Relaxed structures: Fm-3m Li3Sb(111) on R-3c Al2O3(0001)

2 cells of Li3Sb(111) on 2 of Al2O3(0001), with [1-10] along [1-210]; the film is strained by +2.9% and +2.9% in the plane and +0.1% along its normal. The learned potential PET-MAD placed the film on the substrate, for up to three pairs of terminations. DFT then relaxed up to 6 Å on each side of the interface, with the rest of the substrate held and the rest of the film rigid, and the same atoms of each slab alone.

The interface (32 Al, 36 Li, 48 O and 12 Sb atoms), relaxed in r2SCAN+rVV10:
128
Lattice="4.7491 0 0 0 8.2256 0 0 0 51.84" pbc="T T F"
Al 0.001 2.742 6.677
Al 2.375 6.855 6.677
O 3.249 0.062 6.87
O 0.804 1.268 6.87
O 3.071 2.781 6.87
O 0.875 4.175 6.87
O 3.178 5.381 6.87
O 0.697 6.894 6.87
Al 2.375 1.37 7.753
Al 0 5.483 7.753
Al 0 0 8.016
Al 2.375 4.112 8.016
O 1.637 0.089 9.017
O 3.853 1.371 9.018
O 1.634 2.649 9.016
O 4.012 4.202 9.017
O 1.478 5.484 9.018
O 4.009 6.762 9.016
Al 0 2.741 9.891
Al 2.375 6.854 9.891
Al 2.374 1.371 10.348
Al 0 5.484 10.348
O 0.727 1.482 11.194
O 3.295 2.742 11.194
O 0.727 4.001 11.194
O 3.102 5.595 11.194
O 0.92 6.855 11.194
O 3.102 8.114 11.194
Al 0 0 12.032
Al 2.375 4.113 12.032
Al 0 2.742 12.515
Al 2.375 6.855 12.515
O 1.454 0 13.353
O 4.022 1.26 13.353
O 1.647 2.853 13.353
O 3.829 4.113 13.353
O 1.647 5.372 13.353
O 4.022 6.966 13.353
Al 2.375 1.371 14.191
Al 0 5.484 14.191
Al 0 0 14.673
Al 2.375 4.113 14.673
O 3.102 0.111 15.511
O 0.92 1.371 15.511
O 3.102 2.631 15.511
O 0.727 4.224 15.511
O 3.295 5.484 15.511
O 0.727 6.743 15.511
Al 0 2.742 16.349
Al 2.375 6.855 16.349
Al 2.375 1.371 16.832
Al 0 5.484 16.832
O 4.022 1.482 17.67
O 1.454 2.742 17.67
O 4.022 4.001 17.67
O 1.647 5.595 17.67
O 3.829 6.855 17.67
O 1.647 8.114 17.67
Al 2.375 4.114 18.485
Al 0 8.224 18.516
Al 4.747 2.737 18.994
Al 2.376 6.86 18.995
O 3.292 0.008 19.835
O 0.745 1.275 19.848
O 3.094 2.841 19.834
O 0.893 4.121 19.849
O 3.109 5.377 19.836
O 0.735 6.947 19.848
Al 2.384 1.366 20.786
Al 4.739 5.488 20.797
Al 0.007 0.004 21.129
Al 2.367 4.112 21.053
O 1.605 0.107 21.995
O 3.865 1.335 21.992
O 1.679 2.723 22.05
O 3.92 4.21 22.036
O 1.505 5.413 22.042
O 4.042 6.792 21.989
Al 4.741 2.733 22.584
Al 2.382 6.867 22.568
Li 2.393 1.258 23.457
Li 0.002 5.651 23.483
Li 2.37 4.112 23.568
Sb 4.734 2.821 25.194
Sb 2.383 6.795 25.182
Li 0.004 0.031 25.807
Li 2.367 4.108 26.185
Li 4.746 5.571 26.611
Li 2.375 1.295 26.78
Li 2.373 6.833 27.946
Li 4.743 2.771 27.951
Sb 4.747 0.012 28.758
Sb 2.368 4.114 28.873
Li 2.37 1.383 29.752
Li 4.744 5.496 29.752
Li 4.745 2.755 30.69
Li 2.37 6.868 30.69
Li 4.745 0.011 31.629
Li 2.37 4.124 31.629
Sb 2.37 1.383 32.577
Sb 4.745 5.495 32.577
Li 4.744 2.754 33.523
Li 2.37 6.867 33.523
Li 4.745 0.013 34.46
Li 2.37 4.126 34.46
Li 2.37 1.382 35.399
Li 4.745 5.495 35.399
Sb 4.745 2.753 36.347
Sb 2.37 6.866 36.347
Li 4.744 0.012 37.294
Li 2.37 4.125 37.294
Li 2.37 1.384 38.231
Li 4.745 5.497 38.231
Li 4.745 2.753 39.17
Li 2.37 6.866 39.17
Sb 4.745 0.011 40.118
Sb 2.37 4.124 40.118
Li 0.002 5.546 41.025
Li 2.38 1.341 41.159
Li 0.016 2.949 41.873
Li 2.384 6.672 41.993
Li 0.004 0.01 42.79
Li 2.381 4.039 43.248
Sb 0.005 5.53 43.839
Sb 2.378 1.246 44.115
Li 2.381 6.642 44.68
Li 0 2.856 44.755
Li 0.006 8.183 45.246

The strained slab of Fm-3m Li3Sb(111) alone (36 Li and 12 Sb atoms), relaxed in r2SCAN+rVV10:
48
Lattice="4.7491 0 0 0 8.2256 0 0 0 34.56" pbc="T T F"
Li 2.377 4.191 6.485
Li 2.376 1.278 6.929
Li 0.002 5.731 7.002
Sb 0 2.907 7.631
Sb 2.377 6.829 7.872
Li 0.003 0.107 8.476
Li 2.373 4.122 8.968
Li 4.746 5.712 9.673
Li 2.382 1.15 9.814
Li 0.001 2.813 10.567
Li 2.372 6.783 10.694
Sb 4.748 0.025 11.529
Sb 2.374 4.101 11.661
Li 2.372 1.382 12.543
Li 4.746 5.495 12.543
Li 4.747 2.754 13.481
Li 2.372 6.867 13.481
Li 4.747 0.01 14.42
Li 2.372 4.123 14.42
Sb 2.372 1.381 15.368
Sb 4.747 5.494 15.368
Li 4.746 2.753 16.314
Li 2.372 6.866 16.314
Li 4.747 0.012 17.252
Li 2.372 4.125 17.252
Li 2.372 1.381 18.191
Li 4.747 5.494 18.191
Sb 4.747 2.752 19.139
Sb 2.372 6.865 19.139
Li 4.746 0.011 20.085
Li 2.372 4.124 20.085
Li 2.372 1.383 21.022
Li 4.747 5.496 21.022
Li 4.747 2.752 21.961
Li 2.372 6.865 21.961
Sb 4.747 0.01 22.909
Sb 2.372 4.123 22.909
Li 0.004 5.545 23.816
Li 2.382 1.339 23.95
Li 0.018 2.948 24.664
Li 2.386 6.671 24.784
Li 0.006 0.008 25.582
Li 2.383 4.037 26.039
Sb 0.007 5.529 26.63
Sb 2.38 1.244 26.906
Li 0.003 2.855 27.546
Li 2.383 6.641 27.471
Li 0.008 8.181 28.037
